Relaxed point defects in CuZn2AlSe4 (I-4)

Each is one defect in a periodic cell, named by the atoms that it adds and removes. Nearby atoms may have rearranged, and its site needn't be the most stable one. Unless it was free, the lattice is the bulk crystal's, which may come from another functional.

One Se vacancy (Al6Cu6Se23Zn12, charge +2), relaxed in r2SCAN:
47
Lattice="2.8079 -8.4236 -5.6203 2.8079 8.4236 -5.6203 8.4236 -2.8079 5.6203" pbc="T T T"
Zn 5.638 -2.76 -8.375
Se 7.064 1.405 -7.063
Se 7.087 -4.207 -6.974
Se 4.169 -1.401 -6.999
Se 9.779 -1.364 -7.047
Se 4.207 4.226 -7.039
Zn 5.67 0.003 -5.702
Zn 5.573 -5.64 -5.638
Cu 2.814 -2.806 -5.603
Cu 8.475 -2.744 -5.616
Cu 2.946 2.84 -5.566
Se 7.014 4.177 -4.291
Se 7.014 -7.013 -4.224
Se 4.233 -4.166 -4.235
Se 9.824 -4.134 -4.179
Se 6.98 -1.458 -4.237
Se 12.611 -1.446 -4.23
Se 4.217 1.325 -4.215
Se 9.807 1.452 -4.247
Se 4.216 7.056 -4.244
Al 5.149 3.216 -3.271
Zn 8.774 -0.381 -3.124
Zn 2.817 -5.617 -2.858
Al 5.608 -8.407 -2.847
Zn 8.437 -5.629 -2.772
Al 5.621 -2.843 -2.807
Al 11.267 -2.789 -2.769
Zn 2.704 -0.028 -2.782
Al 11.23 2.765 -2.809
Zn 8.37 5.649 -2.818
Se 4.288 -1.364 -1.465
Se 9.817 4.174 -1.461
Se 9.882 -7.012 -1.384
Se 6.987 -4.203 -1.401
Se 1.322 1.392 -1.378
Se 9.933 -1.404 -1.318
Cu 5.608 -5.633 -0.066
Zn 2.834 -2.732 -0.077
Zn 8.434 -8.416 -0.026
Zn 8.428 -2.847 -0.007
Cu 11.163 5.565 -0.012
Cu 5.323 -0.332 0.347
Zn 8.778 3.115 0.378
Se 9.796 -4.287 1.402
Se 7.078 -1.395 1.417
Se 9.877 1.321 1.452
Al 8.404 0.004 2.853

One Se vacancy (Al6Cu6Se23Zn12, charge -2), loosely relaxed in r2SCAN:
47
Lattice="2.8079 -8.4236 -5.6203 2.8079 8.4236 -5.6203 8.4236 -2.8079 5.6203" pbc="T T T"
Zn 5.726 -2.89 -8.412
Se 7.232 -4.339 -7.079
Se 4.216 -1.452 -7.063
Se 4.22 4.295 -7.06
Se 9.795 -1.401 -7.013
Se 7.097 1.39 -7.035
Zn 5.715 -5.63 -5.649
Cu 2.838 -2.832 -5.625
Cu 8.406 -2.807 -5.557
Zn 5.621 -0.057 -5.612
Zn 11.137 0.044 -5.508
Se 4.123 1.459 -4.403
Se 7.025 4.306 -4.357
Se 7.117 -7.105 -4.258
Se 9.884 -4.256 -4.27
Se 4.303 -4.174 -4.22
Se 12.616 -1.459 -4.22
Se 4.23 7.084 -4.233
Se 7.079 -1.314 -4.126
Se 9.717 1.425 -4.082
Al 5.774 2.66 -3.075
Zn 2.868 0.035 -2.863
Al 5.664 -8.422 -2.827
Zn 2.825 -5.619 -2.826
Zn 8.468 -5.593 -2.806
Al 11.205 -2.85 -2.809
Al 5.705 -2.75 -2.839
Al 11.157 2.823 -2.817
Zn 8.468 5.541 -2.771
Zn 7.331 0.918 -2.32
Se 9.819 -1.413 -1.538
Se 9.87 -7.079 -1.367
Se 7.014 -4.192 -1.407
Se 4.456 -1.229 -1.411
Se 1.387 1.345 -1.349
Se 9.709 4.004 -1.325
Cu 11.148 0.025 -0.168
Zn 2.877 -2.639 -0.103
Cu 6.154 0.291 -0.106
Cu 11.111 5.519 -0.059
Cu 5.671 -5.61 0.02
Zn 8.547 -2.784 -0.037
Zn 7.881 2.014 0.061
Se 9.845 -4.277 1.425
Se 7.099 -1.427 1.452
Se 9.865 1.311 1.461
Al 8.479 -0.05 2.856

One Se vacancy (Al6Cu6Se23Zn12, charge +1, atomic moments summing to 0.5 μB), relaxed in r2SCAN:
47
Lattice="2.8079 -8.4236 -5.6203 2.8079 8.4236 -5.6203 8.4236 -2.8079 5.6203" pbc="T T T"
Zn 5.716 -2.834 -8.363
Se 7.058 1.399 -7.052
Se 4.209 4.235 -7.058
Se 4.205 -1.434 -7.023
Se 9.789 -1.361 -7.046
Se 7.143 -4.244 -6.936
Zn 5.596 -5.609 -5.672
Zn 5.645 -0.002 -5.682
Cu 2.822 -2.802 -5.612
Cu 8.484 -2.744 -5.611
Cu 3.049 2.843 -5.477
Se 7.012 -7.011 -4.225
Se 4.23 -4.175 -4.235
Se 9.842 -4.116 -4.166
Se 6.986 -1.473 -4.231
Se 12.61 -1.451 -4.222
Se 9.788 1.443 -4.243
Se 7.039 4.152 -4.249
Se 4.225 7.086 -4.232
Se 4.267 1.25 -4.147
Al 4.792 3.518 -3.599
Zn 8.776 -0.404 -3.111
Zn 2.815 -5.618 -2.851
Al 5.614 -8.396 -2.839
Zn 8.446 -5.628 -2.79
Al 5.612 -2.844 -2.805
Zn 2.711 -0.032 -2.796
Al 11.223 2.756 -2.818
Zn 8.358 5.626 -2.839
Al 11.284 -2.795 -2.74
Se 4.263 -1.399 -1.453
Se 9.833 4.176 -1.452
Se 9.871 -7.018 -1.376
Se 6.995 -4.205 -1.412
Se 1.322 1.401 -1.39
Se 9.967 -1.385 -1.296
Cu 5.595 -5.613 -0.065
Zn 8.425 -8.419 -0.008
Zn 2.865 -2.778 -0.002
Zn 8.435 -2.834 -0.018
Cu 11.175 5.579 -0.008
Cu 5.307 -0.338 0.337
Zn 8.786 3.116 0.384
Se 9.784 -4.294 1.393
Se 7.066 -1.4 1.413
Se 9.848 1.301 1.449
Al 8.384 -0.001 2.846

One Se vacancy (Al6Cu6Se23Zn12, charge -1, atomic moments summing to 0.5 μB), loosely relaxed in r2SCAN:
47
Lattice="2.8079 -8.4236 -5.6203 2.8079 8.4236 -5.6203 8.4236 -2.8079 5.6203" pbc="T T T"
Zn 5.681 -2.869 -8.426
Se 7.191 -4.332 -7.054
Se 4.177 -1.434 -7.054
Se 7.106 1.388 -7.053
Se 9.788 -1.402 -7.034
Se 4.219 4.27 -7.032
Zn 5.678 -5.633 -5.635
Cu 2.811 -2.82 -5.614
Cu 8.414 -2.804 -5.585
Zn 5.626 -0.053 -5.644
Zn 11.132 0.013 -5.531
Se 7.135 -7.102 -4.308
Se 9.861 -4.245 -4.269
Se 4.187 1.429 -4.303
Se 7.019 4.196 -4.252
Se 4.282 -4.162 -4.218
Se 12.605 -1.456 -4.214
Se 4.228 7.074 -4.236
Se 7.072 -1.336 -4.141
Se 9.708 1.413 -4.067
Al 5.673 -8.418 -2.858
Al 5.77 2.592 -2.877
Zn 2.822 -5.615 -2.824
Zn 8.44 -5.605 -2.815
Al 5.68 -2.76 -2.82
Al 11.18 -2.822 -2.811
Zn 2.842 -0.01 -2.825
Al 11.164 2.806 -2.781
Zn 7.687 0.65 -2.438
Se 9.8 -1.367 -1.489
Se 9.843 -7.062 -1.358
Se 7.003 -4.198 -1.397
Se 4.434 -1.266 -1.375
Se 1.353 1.355 -1.365
Se 9.699 4.032 -1.33
Cu 6.199 0.453 -0.323
Cu 11.197 -0.007 -0.09
Zn 8.049 2.252 -0.096
Cu 5.658 -5.623 0.021
Zn 8.499 -2.77 -0.012
Zn 2.885 -2.716 -0.031
Cu 11.119 5.529 -0.041
Se 9.801 -4.275 1.436
Se 7.046 -1.327 1.374
Se 9.83 1.318 1.435
Zn 5.656 -2.836 2.806
Al 8.438 -0.029 2.85

One Se vacancy (Al6Cu6Se23Zn12, charge -3, atomic moments summing to 0.5 μB), loosely relaxed in r2SCAN:
47
Lattice="2.8079 -8.4236 -5.6203 2.8079 8.4236 -5.6203 8.4236 -2.8079 5.6203" pbc="T T T"
Zn 5.675 -2.923 -8.447
Se 7.199 -4.316 -7.085
Se 4.221 -1.407 -7.066
Se 4.199 4.272 -7.053
Se 9.815 -1.387 -7.021
Se 7.096 1.399 -7.023
Zn 5.733 -5.627 -5.655
Cu 2.861 -2.82 -5.651
Cu 8.412 -2.831 -5.603
Zn 5.594 -0.016 -5.586
Zn 11.182 0.069 -5.545
Se 7.113 -7.125 -4.256
Se 4.219 1.526 -4.287
Se 7.057 4.301 -4.325
Se 4.285 -4.193 -4.228
Se 9.896 -4.18 -4.241
Se 7.046 -1.392 -4.206
Se 12.629 -1.448 -4.225
Se 4.224 7.084 -4.224
Se 9.789 1.444 -4.143
Al 5.68 -2.764 -2.855
Zn 2.897 0.051 -2.87
Al 5.654 -8.421 -2.817
Zn 2.816 -5.616 -2.818
Zn 8.484 -5.575 -2.846
Al 11.194 -2.789 -2.781
Al 6.006 2.647 -2.849
Zn 8.502 5.528 -2.752
Zn 7.207 0.567 -2.242
Se 9.841 -1.349 -1.487
Se 9.893 -7.056 -1.404
Se 7.022 -4.18 -1.429
Se 4.391 -1.306 -1.403
Se 1.4 1.382 -1.376
Se 9.779 4.028 -1.339
Zn 8.547 -2.767 -0.051
Zn 2.846 -2.702 -0.074
Cu 6.079 0.136 -0.084
Zn 7.563 2.086 -0.111
Cu 11.149 5.544 -0.076
Cu 5.686 -5.589 0.015
Cu 11.171 0.027 -0.034
Se 9.877 -4.257 1.403
Se 9.763 1.405 1.377
Se 7.115 -1.451 1.479
Al 8.38 -5.586 2.779
Al 8.501 -0.009 2.806

One Zn vacancy (Al6Cu6Se24Zn11, charge -2), relaxed in r2SCAN:
47
Lattice="2.8079 -8.4236 -5.6203 2.8079 8.4236 -5.6203 8.4236 -2.8079 5.6203" pbc="T T T"
Zn 5.608 -2.786 -8.429
Al 8.389 0.025 -8.372
Se 7.025 1.428 -7.101
Se 4.202 4.193 -7.093
Se 7.065 -4.234 -7.033
Se 4.158 -1.39 -7.02
Se 9.799 -1.396 -7.025
Zn 5.699 0.035 -5.693
Cu 8.389 2.752 -5.668
Cu 2.839 2.862 -5.662
Zn 5.53 5.588 -5.687
Zn 5.572 -5.541 -5.552
Cu 2.86 -2.83 -5.574
Cu 8.429 -2.809 -5.624
Cu 13.995 -2.766 -5.577
Zn 11.26 -0.071 -5.537
Se 6.997 -7.072 -4.217
Se 9.82 -4.194 -4.201
Se 7.019 -1.436 -4.219
Se 4.23 1.442 -4.243
Se 9.84 1.47 -4.218
Se 6.998 4.176 -4.247
Se 4.228 7.065 -4.217
Se 4.186 -4.208 -4.146
Se 12.661 -1.405 -4.142
Al 5.584 -2.834 -2.874
Al 11.272 -2.782 -2.867
Zn 8.401 -5.646 -2.786
Zn 2.815 0.004 -2.816
Zn 8.454 -0.002 -2.829
Al 5.614 2.811 -2.839
Zn 8.405 5.603 -2.812
Al 11.257 2.777 -2.747
Se 9.866 -7.043 -1.369
Se 6.967 -4.191 -1.405
Se 4.266 -1.417 -1.408
Se 9.883 -1.423 -1.405
Se 1.37 1.424 -1.393
Se 6.98 1.418 -1.418
Se 9.863 4.214 -1.396
Zn 8.431 -2.813 -0.014
Cu 5.614 0.004 -0.001
Zn 8.419 2.815 0.003
Se 9.804 -4.253 1.41
Se 7.036 -1.361 1.407
Se 9.807 1.354 1.406
Al 8.418 0.005 2.838

One Zn vacancy (Al6Cu6Se24Zn11, charge -1, atomic moments summing to 0.8 μB), relaxed in r2SCAN:
47
Lattice="2.8079 -8.4236 -5.6203 2.8079 8.4236 -5.6203 8.4236 -2.8079 5.6203" pbc="T T T"
Zn 5.608 -2.795 -8.423
Al 8.404 0.028 -8.386
Se 7.048 1.421 -7.083
Se 4.182 4.189 -7.086
Se 7.064 -4.231 -7.03
Se 4.164 -1.39 -7.019
Se 9.791 -1.399 -7.024
Zn 5.691 0.034 -5.688
Cu 8.39 2.753 -5.653
Cu 2.835 2.862 -5.656
Zn 5.533 5.589 -5.696
Zn 5.569 -5.529 -5.55
Cu 2.862 -2.843 -5.573
Cu 8.427 -2.813 -5.617
Cu 13.992 -2.764 -5.576
Zn 11.273 -0.083 -5.561
Se 7.004 -7.065 -4.223
Se 9.823 -4.195 -4.206
Se 7.014 -1.441 -4.223
Se 4.226 1.443 -4.24
Se 9.837 1.451 -4.228
Se 7.004 4.188 -4.241
Se 4.22 7.071 -4.215
Se 4.166 -4.216 -4.123
Se 12.675 -1.399 -4.128
Al 5.58 -2.83 -2.872
Al 11.267 -2.79 -2.863
Zn 8.401 -5.64 -2.788
Zn 2.82 0.004 -2.81
Zn 8.433 -0.006 -2.826
Al 5.613 2.812 -2.834
Al 11.251 2.781 -2.767
Zn 8.408 5.621 -2.813
Se 9.866 -7.044 -1.377
Se 6.966 -4.189 -1.407
Se 4.262 -1.418 -1.403
Se 9.881 -1.419 -1.413
Se 1.375 1.43 -1.393
Se 6.98 1.422 -1.418
Se 9.864 4.22 -1.399
Zn 8.435 -2.814 -0.021
Cu 5.614 0.003 0
Zn 8.421 2.815 -0.002
Se 9.814 -4.255 1.41
Se 7.039 -1.364 1.4
Se 9.813 1.355 1.402
Al 8.419 0.001 2.829

One Al vacancy (Al5Cu6Se24Zn12, charge -3), loosely relaxed in r2SCAN:
47
Lattice="2.8079 -8.4236 -5.6203 2.8079 8.4236 -5.6203 8.4236 -2.8079 5.6203" pbc="T T T"
Al 8.414 0.004 -8.433
Zn 5.603 2.809 -8.381
Zn 5.688 -2.879 -8.319
Se 7.112 -4.27 -7.069
Se 4.163 -1.392 -7.044
Se 9.786 -1.393 -7.032
Se 7.064 1.384 -7.005
Se 4.158 4.239 -7.001
Zn 5.668 -5.502 -5.694
Cu 8.327 -2.823 -5.665
Cu 2.808 -2.801 -5.62
Zn 11.208 0.002 -5.622
Cu 2.837 2.723 -5.582
Zn 5.493 0.06 -5.545
Se 9.85 -4.165 -4.264
Se 6.995 -7.065 -4.238
Se 4.204 -4.175 -4.192
Se 6.997 -1.424 -4.219
Se 12.616 -1.446 -4.213
Se 9.829 1.438 -4.213
Se 4.271 1.507 -4.163
Se 6.966 4.128 -4.177
Se 4.222 7.055 -4.21
Zn 8.433 -5.608 -2.867
Zn 2.876 0.079 -2.917
Zn 8.373 5.532 -2.911
Al 5.609 -2.772 -2.815
Al 11.212 -2.833 -2.819
Al 11.216 2.8 -2.798
Zn 8.329 0.053 -2.701
Se 6.93 1.471 -1.456
Se 9.872 -7.037 -1.415
Se 6.985 -4.202 -1.436
Se 4.252 -1.393 -1.416
Se 9.869 -1.43 -1.422
Se 1.365 1.418 -1.397
Se 9.867 4.187 -1.391
Zn 8.385 2.667 -0.061
Cu 5.59 -5.535 0.035
Zn 8.421 -2.806 -0.006
Cu 0.007 -0.009 -0.004
Cu 5.701 0.034 -0.047
Zn 2.928 -2.842 0.062
Se 9.798 -4.262 1.408
Se 7.042 -1.368 1.415
Se 9.839 1.36 1.42
Al 8.454 -0.009 2.799

One Al vacancy (Al5Cu6Se24Zn12, charge -2, atomic moments summing to 0.8 μB), relaxed in r2SCAN:
47
Lattice="2.8079 -8.4236 -5.6203 2.8079 8.4236 -5.6203 8.4236 -2.8079 5.6203" pbc="T T T"
Zn 5.692 -2.856 -8.355
Al 8.404 0 -8.431
Zn 5.603 2.81 -8.394
Se 7.107 -4.219 -7.021
Se 4.165 -1.399 -7.047
Se 9.795 -1.385 -7.035
Se 7.055 1.384 -7.004
Se 4.171 4.231 -6.998
Zn 5.653 -5.528 -5.694
Cu 8.359 -2.804 -5.638
Zn 11.217 0.005 -5.62
Zn 5.482 0.067 -5.567
Cu 2.839 2.716 -5.574
Cu 2.813 8.414 -5.622
Se 9.861 -4.172 -4.255
Se 6.987 -7.065 -4.233
Se 4.205 -4.177 -4.207
Se 6.99 -1.421 -4.234
Se 12.622 -1.444 -4.217
Se 9.829 1.447 -4.214
Se 6.963 4.119 -4.153
Se 4.231 7.05 -4.224
Se 4.273 1.505 -4.143
Zn 8.428 -5.612 -2.86
Zn 2.852 0.067 -2.919
Zn 8.38 5.533 -2.905
Al 5.602 -2.783 -2.82
Al 11.225 -2.824 -2.822
Al 11.22 2.8 -2.787
Zn 8.348 0.058 -2.74
Se 9.869 -7.03 -1.416
Se 6.981 -4.194 -1.435
Se 4.249 -1.392 -1.426
Se 9.869 -1.425 -1.422
Se 1.364 1.413 -1.403
Se 6.921 1.434 -1.442
Se 9.865 4.187 -1.387
Zn 8.389 2.67 -0.071
Cu 11.23 -5.607 0
Cu 5.577 -5.535 0.031
Zn 8.422 -2.807 -0.005
Cu 5.686 0.024 -0.03
Zn 2.942 -2.852 0.058
Se 9.793 -4.268 1.403
Se 7.04 -1.363 1.411
Se 9.847 1.357 1.419
Al 8.449 -0.005 2.807

One interstitial Se atom (Al6Cu6Se25Zn12, charge -2), loosely relaxed in r2SCAN:
49
Lattice="2.8079 -8.4236 -5.6203 2.8079 8.4236 -5.6203 8.4236 -2.8079 5.6203" pbc="T T T"
Zn 5.591 -2.898 -8.546
Se 9.606 -1.28 -7.382
Se 7.056 -4.271 -7.112
Se 4.232 4.235 -7.022
Se 4.209 -1.602 -6.923
Se 7.161 1.337 -6.913
Cu 8.186 -2.619 -5.91
Zn 5.547 -5.585 -5.715
Cu 2.977 2.658 -5.715
Zn 5.647 -0.113 -5.644
Cu 8.556 2.696 -5.512
Zn 11.17 -0.653 -5.203
Se 10.3 -2.938 -4.917
Se 4.103 7.011 -4.391
Se 6.873 -7.032 -4.298
Se 7.043 4.112 -4.25
Se 4.28 -4.153 -4.172
Se 7.027 -1.46 -4.151
Se 4.292 1.35 -4.224
Se 9.895 1.29 -4.117
Se 13.027 -1.567 -3.842
Se 10.204 -5.637 -3.434
Al 5.407 -8.396 -3.033
Al 11.31 -3.044 -2.812
Al 5.63 -2.796 -2.761
Zn 2.724 0.081 -2.786
Al 5.656 2.76 -2.842
Al 11.252 2.774 -2.818
Zn 8.475 -0.075 -2.697
Zn 3.01 -5.558 -2.64
Zn 8.114 -6.042 -2.387
Se 1.255 1.597 -1.545
Se 9.881 4.236 -1.511
Se 9.962 -1.565 -1.386
Se 4.225 -1.382 -1.408
Se 7.004 1.422 -1.398
Se 6.957 -4.168 -1.296
Se 9.604 -7.455 -0.924
Cu 11.106 -5.817 0.028
Zn 2.849 -2.823 0.025
Cu 5.581 0.038 -0.012
Zn 8.432 2.915 -0.005
Zn 8.444 -2.751 0.09
Se 10.009 1.241 1.194
Se 9.832 -4.27 1.41
Se 7.034 -1.245 1.399
Zn 5.573 -2.723 2.739
Al 8.22 0.478 2.74
Cu 8.418 -2.688 5.475

One interstitial Se atom (Al6Cu6Se25Zn12, charge -1, atomic moments summing to 0.7 μB), loosely relaxed in r2SCAN:
49
Lattice="2.8079 -8.4236 -5.6203 2.8079 8.4236 -5.6203 8.4236 -2.8079 5.6203" pbc="T T T"
Zn 5.591 -2.869 -8.518
Se 9.684 -1.32 -7.273
Se 7.035 -4.264 -7.089
Se 7.105 1.369 -6.961
Se 4.225 4.218 -7.03
Se 4.237 -1.53 -6.934
Cu 8.161 -2.615 -5.863
Zn 5.561 -5.598 -5.674
Cu 2.958 2.657 -5.715
Zn 5.648 -0.068 -5.616
Cu 8.484 2.717 -5.53
Zn 11.115 -0.539 -5.346
Se 10.219 -3.227 -4.939
Se 6.909 -7.052 -4.27
Se 4.15 7.035 -4.318
Se 4.267 -4.155 -4.185
Se 9.873 1.313 -4.172
Se 4.287 1.378 -4.206
Se 7.024 4.138 -4.227
Se 7.016 -1.438 -4.142
Se 12.863 -1.542 -3.983
Se 10.223 -5.521 -3.368
Al 5.472 -8.386 -2.95
Al 11.268 -3.034 -2.82
Al 5.61 -2.794 -2.765
Zn 2.754 0.063 -2.781
Al 5.649 2.778 -2.815
Zn 2.921 -5.582 -2.74
Zn 8.465 -0.043 -2.713
Zn 8.098 -5.939 -2.431
Se 1.285 1.547 -1.499
Se 9.929 4.187 -1.506
Se 9.942 -1.545 -1.417
Se 4.23 -1.384 -1.393
Se 6.997 1.416 -1.38
Se 6.928 -4.152 -1.284
Se 9.676 -7.36 -1.007
Cu 11.16 -5.753 0.01
Zn 2.832 -2.815 0.014
Cu 5.598 0.016 0.006
Zn 8.495 2.818 -0.024
Zn 8.454 -2.759 0.073
Se 10.004 1.232 1.238
Se 9.85 -4.259 1.399
Se 7.046 -1.271 1.413
Al 8.473 -5.667 2.768
Zn 5.635 -2.787 2.753
Al 8.304 0.34 2.775
Cu 8.428 -2.745 5.507

One interstitial Zn atom (Al6Cu6Se24Zn13, charge +2), relaxed in r2SCAN:
49
Lattice="2.8079 -8.4236 -5.6203 2.8079 8.4236 -5.6203 8.4236 -2.8079 5.6203" pbc="T T T"
Zn 5.808 -2.794 -8.409
Al 8.412 -0.001 -8.422
Se 7.05 1.413 -7.05
Se 7.077 -4.254 -6.963
Se 9.803 -1.399 -7.042
Se 4.258 -1.282 -7.022
Se 4.177 4.252 -7.031
Cu 8.372 -2.726 -5.694
Cu 2.916 2.759 -5.703
Cu 2.81 -8.421 -5.619
Zn 5.575 -5.64 -5.613
Cu 8.382 2.818 -5.642
Zn 11.079 -0.081 -5.474
Zn 5.759 0.136 -5.463
Se 6.979 -7.103 -4.26
Se 4.207 -4.148 -4.267
Se 9.877 -4.149 -4.175
Se 7.043 -1.451 -4.187
Se 12.658 -1.409 -4.239
Se 4.206 1.461 -4.182
Se 9.786 1.482 -4.21
Se 6.993 4.165 -4.222
Se 4.24 7.078 -4.246
Zn 2.809 -5.557 -2.822
Zn 8.242 -5.639 -2.829
Al 5.59 -2.805 -2.827
Al 11.26 -2.643 -2.782
Zn 2.806 -0.056 -2.83
Zn 8.41 0.035 -2.786
Al 5.621 2.824 -2.799
Zn 8.416 5.578 -2.829
Zn 11.246 -5.611 -2.709
Se 9.787 -7.145 -1.441
Se 6.938 -4.202 -1.41
Se 4.255 -1.422 -1.413
Se 9.844 -1.372 -1.365
Se 1.377 1.361 -1.411
Se 6.945 1.406 -1.385
Se 9.905 4.226 -1.419
Cu 11.228 -5.631 -0.133
Zn 8.442 2.814 -0.145
Zn 8.422 -2.854 -0.02
Zn 2.827 -2.805 -0.006
Cu 5.603 -0.027 -0.009
Se 9.831 -4.288 1.347
Se 6.999 -1.424 1.348
Se 9.805 1.353 1.447
Al 8.434 -5.613 2.788
Al 8.396 -0.176 2.792

One interstitial Al atom (Al7Cu6Se24Zn12, charge +3), loosely relaxed in r2SCAN:
49
Lattice="2.8079 -8.4236 -5.6203 2.8079 8.4236 -5.6203 8.4236 -2.8079 5.6203" pbc="T T T"
Cu 5.617 0 -11.236
Zn 5.9 -2.801 -8.391
Al 8.41 -0.004 -8.42
Se 9.824 -1.393 -7.052
Se 4.23 -1.309 -7.059
Se 7.041 1.411 -7.06
Se 4.175 4.262 -7.026
Se 7.095 -4.274 -6.938
Cu 8.36 -2.689 -5.729
Cu 2.947 2.738 -5.731
Zn 5.554 -5.647 -5.613
Cu 8.36 2.817 -5.648
Zn 11.028 -0.098 -5.43
Zn 5.815 0.188 -5.406
Se 6.965 -7.117 -4.277
Se 4.205 -4.149 -4.269
Se 12.671 -1.39 -4.255
Se 4.246 7.079 -4.254
Se 7.055 -1.459 -4.183
Se 4.192 1.459 -4.179
Se 9.775 1.502 -4.212
Se 6.989 4.165 -4.217
Se 9.916 -4.187 -4.116
Zn 8.149 -5.642 -2.83
Zn 2.806 -5.541 -2.814
Al 5.581 -2.8 -2.826
Al 11.265 -2.577 -2.777
Zn 2.807 -0.079 -2.835
Zn 8.415 0.046 -2.789
Al 5.625 2.818 -2.801
Zn 8.422 5.571 -2.84
Al 11.244 -5.611 -2.691
Se 9.813 -7.12 -1.489
Se 6.921 -4.195 -1.4
Se 4.255 -1.419 -1.415
Se 9.83 -1.358 -1.353
Se 1.384 1.34 -1.409
Se 6.939 1.392 -1.385
Se 9.914 4.235 -1.424
Zn 8.449 2.807 -0.216
Cu 11.226 -5.635 -0.119
Zn 8.423 -2.863 -0.023
Zn 2.84 -2.805 -0.009
Cu 5.6 -0.036 -0.013
Se 9.83 -4.291 1.336
Se 6.993 -1.43 1.332
Se 9.774 1.399 1.508
Al 8.438 -5.612 2.784
Al 8.399 -0.24 2.788

One interstitial Al atom (Al7Cu6Se24Zn12, charge +2, atomic moments summing to 0.6 μB), relaxed in r2SCAN:
49
Lattice="2.8079 -8.4236 -5.6203 2.8079 8.4236 -5.6203 8.4236 -2.8079 5.6203" pbc="T T T"
Zn 5.824 -2.798 -8.413
Al 8.415 0.007 -8.428
Se 9.774 -1.419 -7.057
Se 7.079 1.44 -7.055
Se 7.07 -4.262 -6.975
Se 4.281 -1.277 -6.999
Se 4.176 4.245 -7.03
Cu 8.347 -2.733 -5.693
Cu 2.912 2.756 -5.692
Zn 5.577 -5.633 -5.611
Cu 14.034 -2.806 -5.616
Zn 11.063 -0.109 -5.489
Zn 5.775 0.157 -5.481
Se 6.988 -7.093 -4.262
Se 4.209 -4.144 -4.264
Se 9.84 -4.104 -4.216
Se 7.039 -1.44 -4.191
Se 12.656 -1.415 -4.228
Se 4.209 1.457 -4.187
Se 9.791 1.465 -4.201
Se 6.994 4.162 -4.226
Se 4.24 7.081 -4.25
Zn 2.813 -5.557 -2.816
Zn 8.242 -5.626 -2.83
Al 5.594 -2.795 -2.828
Al 11.258 -2.637 -2.775
Zn 2.808 -0.05 -2.832
Zn 8.41 0.029 -2.781
Al 5.621 2.819 -2.805
Zn 8.412 5.572 -2.828
Al 11.233 -5.615 -2.721
Se 9.769 -7.17 -1.404
Se 6.944 -4.191 -1.409
Se 4.253 -1.419 -1.412
Se 9.844 -1.378 -1.362
Se 1.378 1.359 -1.402
Se 6.944 1.405 -1.384
Se 9.906 4.222 -1.419
Zn 8.439 2.815 -0.151
Cu 11.227 -5.623 -0.122
Cu 5.604 -5.601 -0.007
Zn 2.825 -2.808 -0.009
Zn 8.419 -2.848 -0.012
Cu 5.604 -0.026 -0.01
Se 9.825 -4.284 1.352
Se 6.996 -1.418 1.357
Se 9.837 1.32 1.418
Al 8.433 -5.623 2.789
Al 8.4 -0.186 2.8

Se in place of one Cu atom (Al6Cu5Se25Zn12, charge +3), loosely relaxed in r2SCAN:
48
Lattice="2.8079 -8.4236 -5.6203 2.8079 8.4236 -5.6203 8.4236 -2.8079 5.6203" pbc="T T T"
Zn 5.526 -2.875 -8.356
Se 7.061 -4.222 -7.011
Se 4.17 -1.388 -7.018
Se 9.753 -1.415 -7.015
Se 7.052 1.392 -7.008
Se 4.162 4.199 -7.011
Cu 2.813 -2.796 -5.628
Cu 8.397 -2.812 -5.612
Zn 5.606 -0.004 -5.605
Cu 2.805 2.803 -5.614
Zn 5.693 -5.534 -5.487
Se 7.034 -7.074 -4.215
Se 9.8 -4.168 -4.22
Se 4.208 -4.141 -4.216
Se 7.007 -1.441 -4.235
Se 4.218 1.46 -4.229
Se 9.806 1.461 -4.205
Se 7.021 4.143 -4.207
Se 12.478 -1.306 -4.14
Se 4.344 6.902 -4.146
Zn 2.919 -0.12 -2.909
Al 5.652 -8.363 -2.764
Zn 2.89 -5.559 -2.757
Zn 8.407 -5.606 -2.791
Al 11.157 -2.871 -2.751
Al 5.647 -2.805 -2.816
Zn 8.414 -0.038 -2.822
Al 5.604 2.794 -2.796
Se 1.504 1.504 -1.509
Se 9.749 4.101 -1.487
Se 9.874 -7.01 -1.394
Se 6.981 -4.202 -1.4
Se 4.305 -1.405 -1.397
Se 9.878 -1.393 -1.396
Se 6.996 1.409 -1.417
Zn 8.323 -8.327 -0.103
Zn 2.924 -2.899 -0.116
Cu 5.618 -5.609 -0.023
Zn 8.433 -2.813 -0.033
Cu 5.645 0.021 -0.012
Zn 8.328 2.733 0.111
Se 9.818 -4.25 1.376
Se 7.031 -1.373 1.371
Se 9.821 1.336 1.401
Al 8.504 -5.672 2.744
Zn 5.544 -2.712 2.731
Al 8.333 0.048 2.754
Se 8.454 -2.79 5.55

Se in place of one Cu atom (Al6Cu5Se25Zn12, charge +1), loosely relaxed in r2SCAN:
48
Lattice="2.8079 -8.4236 -5.6203 2.8079 8.4236 -5.6203 8.4236 -2.8079 5.6203" pbc="T T T"
Zn 5.491 -2.937 -8.379
Se 7.1 -4.203 -7.036
Se 4.164 -1.404 -7.031
Se 9.823 -1.418 -7.026
Se 7.06 1.387 -7.008
Se 4.105 4.247 -7.008
Zn 5.695 -5.539 -5.563
Cu 8.444 -2.789 -5.625
Zn 5.608 -0.003 -5.622
Se 3.29 -7.941 -5.122
Se 9.827 -4.2 -4.261
Se 4.186 1.426 -4.255
Se 9.806 1.402 -4.251
Se 6.975 4.136 -4.252
Se 7.021 -7.072 -4.224
Se 4.21 -4.162 -4.22
Se 6.993 -1.464 -4.249
Se 4.349 6.89 -4.058
Se 12.481 -1.277 -4.038
Zn 2.843 -0.128 -2.915
Al 5.667 -8.391 -2.755
Zn 8.425 -5.614 -2.824
Al 11.146 -2.889 -2.779
Al 5.627 -2.817 -2.821
Zn 8.394 -0.032 -2.839
Al 5.588 2.772 -2.839
Al 11.154 2.796 -2.84
Zn 8.407 5.547 -2.836
Zn 2.856 -5.519 -2.699
Se 1.544 1.564 -1.586
Se 9.832 4.17 -1.465
Se 9.885 -7.029 -1.416
Se 6.971 -4.221 -1.419
Se 4.261 -1.425 -1.413
Se 9.838 -1.434 -1.41
Se 6.941 1.374 -1.441
Zn 8.385 -8.382 -0.088
Zn 2.845 -2.874 -0.097
Zn 8.397 2.805 -0.112
Cu 5.62 -5.618 -0.002
Cu 11.233 -5.616 -0.009
Zn 8.402 -2.823 -0.012
Cu 5.609 -0.005 -0.009
Cu 11.198 -0.022 -0.018
Se 9.763 1.346 1.338
Se 9.774 -4.299 1.366
Se 6.986 -1.399 1.372
Al 8.34 0.012 2.723
